Relaxed surfaces of Ba3Bi2O (Cmcm)

Miller indices refer to the conventional cell with roughly a = 4.2 Å, b = 27.5 Å, c = 7.8 Å. A slab's termination, or an adsorbate's site, needn't be the most stable one. Unless it was free, the lattice is the bulk crystal's, which may come from another functional.

A (001) slab (24 Ba, 16 Bi and 8 O atoms), relaxed in r2SCAN+rVV10 with the first 20 atoms held:
48
Lattice="8.0763 0 0 -2.0191 13.5843 0 0 0 31.2236" pbc="T T F"
Bi 0 0.068 13.693
Bi 4.038 0.068 13.693
O 2.019 3.97 13.693
O 6.057 3.97 13.693
Ba 0 5.552 13.693
Ba 4.038 5.552 13.693
Bi 2.019 8.668 13.693
Bi 6.057 8.668 13.693
Ba 2.019 2.499 15.648
Ba 6.057 2.499 15.648
Ba 0 11.085 15.576
Ba 4.038 11.085 15.576
Bi 0 4.917 17.531
Bi 4.038 4.917 17.531
Ba 2.019 8.032 17.531
Ba 6.057 8.032 17.531
O 0 9.614 17.531
O 4.038 9.614 17.531
Bi 2.019 13.516 17.531
Bi 6.057 13.516 17.531
Ba 1.882 2.586 7.958
Ba 6.29 10.547 8.272
Bi 1.241 13.27 9.303
O 4.474 9.589 9.71
Bi 0.225 0.045 9.792
Bi 3.568 4.979 9.844
Ba 2.042 8.355 9.822
O -0.314 9.399 9.807
Bi 0.448 5.028 9.932
Ba 6.02 7.65 10.405
Ba 6.064 2.587 11.588
Ba 4.017 11.262 11.553
Ba 2.074 2.385 11.836
Ba -0.051 11.036 11.814
Ba 6.108 2.549 19.41
Ba 3.984 11.2 19.388
Ba -0.007 10.997 19.636
Ba 2.04 2.322 19.671
Ba 0.038 5.934 20.819
Bi 5.609 8.557 21.292
O 6.371 4.185 21.416
Ba 4.015 5.229 21.402
Bi 2.489 8.605 21.38
Bi 5.832 13.54 21.432
O 1.583 3.996 21.514
Bi 4.816 0.315 21.92
Ba -0.232 3.037 22.952
Ba 4.175 10.998 23.265
